Relaxed surfaces of KPaO3 (Pm-3m)

Miller indices refer to the conventional cell with roughly a = 4.4 Å. A slab's termination, or an adsorbate's site, needn't be the most stable one. Unless it was free, the lattice is the bulk crystal's, which may come from another functional.

A (110) slab (10 K, 30 O and 10 Pa atoms), relaxed in r2SCAN:
50
Lattice="6.1613 0 0 0 8.7134 0 0 0 30.9633" pbc="T T F"
O 1.35 2.178 8.316
O 4.811 6.535 8.316
K 0 0 9.276
O 3.081 0 9.332
K 0 4.357 9.276
O 3.081 4.357 9.332
Pa 2.958 2.178 9.379
Pa 3.204 6.535 9.379
O 4.731 2.178 10.64
O 1.43 6.535 10.64
O 1.721 2.178 11.156
O 4.441 6.535 11.156
O 0 0 12.391
K 3.081 0 12.439
Pa 6.14 2.178 12.396
O 0 4.357 12.391
K 3.081 4.357 12.439
Pa 0.022 6.535 12.396
O 4.523 2.178 13.862
O 1.638 6.535 13.862
O 1.423 2.178 14.031
O 4.738 6.535 14.031
K 0 0 15.482
O 3.081 0 15.482
Pa 3.029 2.178 15.482
K 0 4.357 15.482
O 3.081 4.357 15.482
Pa 3.132 6.535 15.482
O 1.423 2.178 16.932
O 4.738 6.535 16.932
O 4.523 2.178 17.101
O 1.638 6.535 17.101
K 3.081 0 18.524
K 3.081 4.357 18.524
O 0 0 18.572
Pa 6.14 2.178 18.567
O 0 4.357 18.572
Pa 0.022 6.535 18.567
O 1.721 2.178 19.807
O 4.441 6.535 19.807
O 4.731 2.178 20.323
O 1.43 6.535 20.323
O 3.081 0 21.631
Pa 2.958 2.178 21.584
O 3.081 4.357 21.631
Pa 3.204 6.535 21.584
K 0 0 21.687
K 0 4.357 21.687
O 1.35 2.178 22.647
O 4.811 6.535 22.647

A (100) slab (8 K, 24 O and 8 Pa atoms), relaxed in r2SCAN:
40
Lattice="4.3567 0 0 0 8.7134 0 0 0 32.9868" pbc="T T F"
K 0 8.222 7.835
O 2.178 6.717 7.996
O 0 2.164 9.675
O 2.178 0.182 9.828
Pa 2.178 6.526 9.941
Pa 2.178 2.216 9.999
O 0 6.672 10.081
O 2.178 4.246 10.213
O 2.178 2.056 12.131
O 2.178 6.647 12.146
K 0 8.671 12.131
K 0 4.451 12.154
O 0 2.192 14.311
Pa 2.178 2.182 14.32
O 2.178 4.361 14.259
O 0 6.542 14.316
Pa 2.178 6.553 14.311
O 2.178 0.016 14.382
K 0 0.01 16.493
O 2.178 2.188 16.497
K 0 4.367 16.494
O 2.178 6.545 16.49
O 2.178 4.372 18.605
O 2.178 0.004 18.727
O 0 2.186 18.671
Pa 2.178 2.196 18.675
O 0 6.549 18.676
Pa 2.178 6.539 18.667
K 0 0.095 20.833
O 2.178 2.291 20.841
K 0 4.314 20.856
O 2.178 6.413 20.856
O 2.178 8.603 22.774
O 0 2.315 22.905
Pa 2.178 2.169 23.046
Pa 2.178 6.573 22.988
O 2.178 4.538 23.158
O 0 6.521 23.312
O 2.178 2.36 24.991
K 0 3.865 25.152

A (310) slab (16 K, 48 O and 16 Pa atoms), relaxed in r2SCAN with the first 24 atoms held:
80
Lattice="8.7134 0 0 0 13.7771 0 0 0 26.5817" pbc="T T F"
O 2.178 6.2 11.913
O 6.535 6.2 11.913
O 2.178 13.088 11.913
O 6.535 13.088 11.913
O 0 4.133 12.602
Pa 2.178 4.133 12.602
O 4.357 4.133 12.602
Pa 6.535 4.133 12.602
K 0 11.022 12.602
K 4.357 11.022 12.602
O 2.178 2.067 13.291
O 6.535 2.067 13.291
O 2.178 8.955 13.291
O 6.535 8.955 13.291
O 0 0 13.98
Pa 2.178 0 13.98
O 4.357 0 13.98
Pa 6.535 0 13.98
K 0 6.889 13.98
K 4.357 6.889 13.98
O 2.178 4.822 14.669
O 6.535 4.822 14.669
O 2.178 11.711 14.669
O 6.535 11.711 14.669
O 2.178 4.616 7.945
O 2.178 11.516 8.078
O 4.536 2.87 8.333
O 8.534 2.87 8.333
Pa 6.535 2.727 8.511
Pa 2.178 2.817 8.49
K 0.22 9.542 8.625
K 4.137 9.542 8.625
O 6.535 0.758 9.071
O 2.178 0.916 9.111
O 6.535 7.497 9.27
O 2.178 7.82 9.319
K 0.215 5.867 9.665
K 4.142 5.867 9.665
Pa 2.178 12.406 9.797
Pa 6.535 12.444 9.879
O 4.473 12.453 9.882
O 8.598 12.453 9.882
O 6.535 10.393 10.121
O 6.535 3.429 10.437
O 2.178 3.376 10.549
O 2.178 10.493 10.69
Pa 6.535 8.258 11.128
O 4.387 8.373 11.199
O 8.683 8.373 11.199
K 0.069 1.346 11.274
K 4.288 1.346 11.274
Pa 2.178 8.34 11.265
K 4.426 2.787 15.308
K 8.644 2.787 15.308
Pa 6.535 9.571 15.317
O 0.03 9.537 15.382
O 4.326 9.537 15.382
Pa 2.178 9.652 15.454
O 6.535 7.417 15.891
O 6.535 0.757 16.033
O 2.178 0.705 16.144
O 2.178 7.518 16.461
O 0.116 5.457 16.7
Pa 2.178 5.467 16.703
O 4.241 5.457 16.7
Pa 6.535 5.504 16.785
K 4.572 12.043 16.917
K 8.499 12.043 16.917
O 6.535 10.09 17.263
O 2.178 10.413 17.311
O 6.535 3.217 17.47
O 2.178 3.375 17.51
K 4.577 8.368 17.957
K 8.493 8.368 17.957
Pa 6.535 1.316 18.091
Pa 2.178 1.406 18.071
O 0.18 1.263 18.248
O 4.177 1.263 18.248
O 6.535 6.394 18.503
O 6.535 13.294 18.636

A (210) slab (12 K, 36 O and 12 Pa atoms), relaxed in r2SCAN:
60
Lattice="8.7134 0 0 0 9.7419 0 0 0 27.2503" pbc="T T F"
O 2.071 4.728 7.998
K 8.686 9.355 8.051
O 8.556 2.688 8.323
O 4.536 3.131 8.612
Pa 6.555 2.871 8.776
Pa 2.171 3.015 8.784
K 4.131 6.363 8.963
O 6.712 7.66 9.008
O 1.986 7.923 8.965
O 6.489 1.015 9.547
O 2.193 1.169 9.547
K 0.167 6.017 9.733
O 6.77 3.957 10.497
Pa 6.521 8.696 10.699
Pa 2.179 8.812 10.713
O 2.043 3.809 10.758
O 4.351 8.617 10.752
O 8.7 8.964 10.771
K 0.031 1.912 11.79
K 4.337 1.912 11.764
O 2.062 6.825 11.802
O 6.662 6.816 11.92
O 6.478 0.059 12.582
O 2.227 0.192 12.561
Pa 6.558 4.861 12.64
O 0.005 4.796 12.725
O 4.374 4.838 12.652
Pa 2.178 4.896 12.682
O 6.544 2.884 13.488
K 4.364 7.791 13.599
K 0.007 7.796 13.651
O 2.188 2.962 13.762
O 4.362 1.049 14.526
Pa 6.535 0.949 14.568
O 0.017 1.008 14.598
Pa 2.202 0.984 14.61
O 6.584 5.653 14.689
O 2.121 5.786 14.668
O 2.305 8.771 15.331
O 6.418 8.762 15.449
K 4.388 3.933 15.461
K 8.694 3.933 15.486
O 6.4 2.036 16.492
O 4.343 6.623 16.48
Pa 6.535 6.775 16.538
O 8.707 6.97 16.499
Pa 2.164 6.891 16.551
O 2.413 1.888 16.753
K 4.524 9.57 17.518
O 6.549 4.676 17.703
O 2.132 4.83 17.704
O 2.355 7.927 18.242
O 6.342 7.664 18.285
K 8.488 9.225 18.288
Pa 6.528 2.83 18.466
Pa 2.199 2.974 18.474
O 0.179 2.714 18.638
O 4.2 3.157 18.927
K 4.329 6.233 19.2
O 6.427 1.117 19.252

A (211) slab (6 K, 18 O and 6 Pa atoms), relaxed in r2SCAN:
30
Lattice="6.1613 0 0 0 7.546 0 0 0 26.2317" pbc="T T F"
O 0.488 0.089 7.572
K 0.031 2.416 8.736
Pa 6.02 6.267 8.703
O 2.946 2.434 9.016
O 1.574 5.245 9.338
O 4.821 4.839 9.521
O 5.832 0.048 10.378
Pa 2.94 3.764 10.416
K 2.869 0.123 10.51
O 1.202 2.647 11.375
O 4.368 2.485 11.61
O 2.979 5.132 12.042
Pa 5.974 1.284 12.27
K 5.957 5.009 12.253
O 1.458 0.062 12.982
O 4.539 7.484 13.25
K 2.876 2.537 13.978
Pa 2.894 6.262 13.962
O 6.06 2.414 14.19
O 1.288 5.061 14.622
O 4.283 4.899 14.857
K 5.949 7.423 15.722
Pa 6.02 3.782 15.816
O 2.752 7.499 15.853
O 1.74 2.708 16.711
O 4.654 2.302 16.894
O 6.026 5.112 17.215
Pa 2.939 1.279 17.529
K 3.112 5.13 17.496
O 3.569 7.457 18.66
